Relaxed surfaces of RbNi6In3Sb2 (P-3m1)

Miller indices refer to the conventional cell with roughly a = 5.3 Å, c = 18.4 Å. A slab's termination, or an adsorbate's site, needn't be the most stable one. Unless it was free, the lattice is the bulk crystal's, which may come from another functional.

A (11-22) slab (30 In, 60 Ni, 10 Rb and 20 Sb atoms), relaxed in r2SCAN+rVV10 with the first 56 atoms held:
120
Lattice="9.1889 0 0 0 19.1363 0 0 0 30.9533" pbc="T T F"
Rb 3.063 6.404 12.651
Ni 5.375 2.258 12.809
Ni 0.781 2.244 12.859
In 1.531 16.866 12.91
In 7.657 16.994 12.946
Ni 3.814 12.465 13.047
Ni 8.408 12.48 12.997
Rb 6.126 8.32 13.205
Ni 6.932 14.546 13.548
In 4.594 18.896 13.495
Ni 0.081 18.966 13.515
Sb 3.063 10.144 13.731
Sb 0 10.186 13.743
Ni 2.338 14.507 13.682
In 7.657 1.795 14.083
Ni 3.033 1.884 14.108
Ni 1.562 12.105 14.297
In 6.126 12.193 14.322
Sb 1.531 3.845 14.674
Sb 4.594 3.803 14.662
Ni 2.257 18.618 14.723
In 0 14.228 14.909
Ni 4.514 14.159 14.889
Ni 6.851 18.579 14.857
Rb 7.657 5.668 15.2
Ni 0.781 1.523 15.357
Ni 5.375 1.509 15.407
Ni 3.814 11.745 15.546
In 6.126 16.131 15.458
In 3.063 16.258 15.495
Ni 8.408 11.73 15.596
Rb 1.531 7.585 15.753
In 0 18.161 16.044
Ni 2.338 13.81 16.096
Ni 4.675 18.231 16.064
Ni 6.932 13.772 16.231
Sb 7.657 9.408 16.279
Sb 4.594 9.45 16.291
In 3.063 1.06 16.631
Ni 7.627 1.148 16.657
Ni 6.156 11.37 16.845
In 1.531 11.458 16.871
Sb 0 3.067 17.21
Sb 6.126 3.11 17.223
Ni 6.851 17.882 17.271
Ni 9.108 13.423 17.438
Ni 2.257 17.844 17.406
In 4.594 13.493 17.458
Rb 3.063 4.933 17.749
Ni 5.375 0.788 17.906
Ni 0.781 0.773 17.956
In 1.531 15.396 18.007
In 7.657 15.523 18.044
Ni 3.814 10.995 18.145
Ni 8.408 11.009 18.095
Rb 6.126 6.85 18.302
Rb 5.915 10.544 7.415
Sb 8.722 12.496 8.297
Ni 3.755 14.256 8.328
Sb 2.839 12.023 8.357
Ni 2.282 15.921 8.948
In 6.155 13.95 9.128
Ni 1.409 13.719 9.347
In 9.102 15.864 9.901
Ni 4.496 15.724 10.035
Ni 6.829 0.97 10.139
Rb 1.309 9.232 10.06
In 6.139 17.666 10.245
In 3 17.881 10.33
Ni 5.355 2.743 10.508
Ni 3.757 13.24 10.492
Ni 8.323 13.414 10.635
Sb 7.651 11.053 10.912
In 0.032 0.524 10.958
Sb 4.553 10.984 11.039
Ni 4.64 0.537 11.096
Ni 2.32 15.26 11.146
Ni 6.861 15.352 11.173
In 2.967 2.526 11.411
Ni 7.676 2.636 11.638
Sb 0.239 4.392 11.679
Sb 6.219 4.604 11.84
In 1.502 12.877 11.794
Ni 6.115 12.874 11.754
Ni 2.251 0.186 12.329
Ni 6.858 0.179 12.283
Ni 9.124 14.909 12.399
In 4.59 14.975 12.447
In 4.599 17.415 18.506
Ni 6.938 13.067 18.625
Ni 0.065 17.48 18.554
Ni 2.331 13.074 18.67
Sb 2.97 8.649 19.113
Ni 3.074 0.379 19.199
In 7.687 0.376 19.16
Sb 8.95 8.861 19.275
Ni 1.513 10.617 19.316
In 6.222 10.727 19.543
Ni 2.328 17.038 19.78
Ni 6.869 17.129 19.807
Sb 4.636 2.269 19.915
Ni 4.549 12.717 19.857
Sb 1.538 2.2 20.041
In 9.157 12.729 19.995
Ni 0.866 18.976 20.318
Ni 3.834 10.51 20.445
Ni 5.432 0.013 20.461
In 6.189 14.509 20.624
In 3.05 14.723 20.708
Ni 2.36 12.283 20.815
Rb 7.88 4.021 20.893
Ni 4.692 16.665 20.918
In 0.087 16.525 21.052
Ni 7.779 18.67 21.606
In 3.034 18.439 21.825
Ni 6.907 16.469 22.005
Sb 6.35 1.23 22.597
Ni 5.434 18.133 22.625
Sb 0.467 0.757 22.656
Rb 3.274 2.709 23.538

A (11-23) slab (30 In, 60 Ni, 10 Rb and 20 Sb atoms), relaxed in r2SCAN+rVV10 with the first 72 atoms held:
120
Lattice="9.1889 0 0 4.5945 20.0345 0 0 0 32.1483" pbc="T T F"
Rb 1.531 6.191 12.819
Ni 4.514 12.822 12.798
In 9.189 12.888 12.827
In 7.657 19.642 12.86
Ni 12.222 19.726 12.896
Ni 3.814 10.343 13.142
Ni 8.408 10.323 13.19
Ni 11.446 17.265 13.2
Ni 6.851 17.21 13.328
Sb 7.657 7.933 13.572
Sb 4.594 7.973 13.59
In 6.126 14.705 13.613
Sb 9.189 1.525 13.69
Sb 6.126 1.565 13.707
In 12.252 14.827 13.666
Ni 11.526 12.322 13.951
Ni 6.932 12.267 14.079
Ni 5.375 19.189 14.137
Ni 9.97 19.21 14.089
Ni 6.156 9.806 14.383
In 10.72 9.891 14.42
Rb 3.063 3.307 14.461
In 9.189 16.644 14.453
Ni 4.675 16.711 14.481
Ni 9.108 11.768 15.232
Rb 6.126 5.138 15.253
In 4.594 11.834 15.261
In 12.252 18.588 15.294
Ni 7.627 18.673 15.33
Ni 3.814 9.269 15.624
Ni 8.408 9.29 15.577
Ni 6.851 16.212 15.635
Ni 11.446 16.156 15.763
Sb 3.063 6.879 16.007
Sb 9.189 6.919 16.024
In 10.72 13.652 16.048
Sb 1.531 0.512 16.141
Sb 4.594 0.471 16.124
In 7.657 13.773 16.1
Ni 6.932 11.269 16.386
Ni 11.526 11.213 16.514
Ni 5.375 18.156 16.524
Ni 9.97 18.135 16.572
Ni 10.751 8.753 16.818
Rb 7.657 2.253 16.895
In 6.126 8.837 16.854
In 4.594 15.591 16.887
Ni 9.27 15.657 16.916
Rb 1.531 4.084 17.688
Ni 4.514 10.714 17.667
In 9.189 10.781 17.696
In 7.657 17.535 17.728
Ni 12.222 17.619 17.765
Ni 3.814 8.236 18.011
Ni 8.408 8.215 18.059
Ni 11.446 15.158 18.069
Ni 6.851 15.103 18.197
Sb 7.657 5.825 18.441
Sb 4.594 5.866 18.459
In 6.126 12.598 18.482
In 3.063 12.72 18.535
Sb 4.594 19.452 18.558
Sb 10.72 19.493 18.576
Ni 11.526 10.215 18.82
Ni 6.932 10.16 18.948
Ni 5.375 17.082 19.006
Ni 9.97 17.103 18.958
Rb 3.063 1.199 19.33
Ni 6.156 7.699 19.252
In 10.72 7.783 19.289
In 9.189 14.537 19.321
Ni 4.675 14.604 19.35
Rb 10.491 9.246 7.301
Sb 7.402 10.445 8.478
Sb 4.148 10.931 8.461
Ni 8.345 12.666 8.702
In 10.757 12.307 9.47
Ni 6.879 14.259 9.531
Ni 6.007 12.037 9.667
Rb 6.096 7.443 10.079
In 4.508 14.101 10.466
Ni 9.082 13.949 10.553
Ni 8.348 11.403 10.729
Sb 3.091 9.182 10.86
Ni 3.736 11.56 10.885
Sb 9.195 9.12 11.014
In 10.746 15.825 11.039
In 7.591 16.032 11.165
Ni 11.421 18.288 11.179
Ni 6.902 13.343 11.641
Ni 11.476 13.419 11.683
Ni 9.982 20.012 11.901
In 6.103 10.892 11.996
Ni 10.739 10.888 11.954
In 4.635 17.777 12.024
Ni 9.25 17.714 12.133
Ni 9.128 9.712 20.015
In 4.554 9.648 20.124
Ni 8.395 7.413 20.247
Ni 7.639 16.537 20.194
In 12.275 16.533 20.152
Ni 6.902 14.007 20.465
Ni 11.476 14.082 20.507
Ni 6.957 9.137 20.97
In 10.787 11.393 20.984
In 7.632 11.601 21.109
Sb 9.183 18.305 21.134
Ni 5.453 15.865 21.263
Sb 6.098 18.243 21.289
Ni 10.03 16.022 21.419
Ni 9.296 13.476 21.595
In 4.681 13.324 21.683
Rb 12.282 19.982 22.069
Ni 12.371 15.388 22.481
Ni 11.498 13.166 22.617
In 7.621 15.118 22.678
Ni 10.033 14.759 23.446
Sb 5.041 16.494 23.687
Sb 10.976 16.98 23.67
Rb 7.887 18.179 24.848
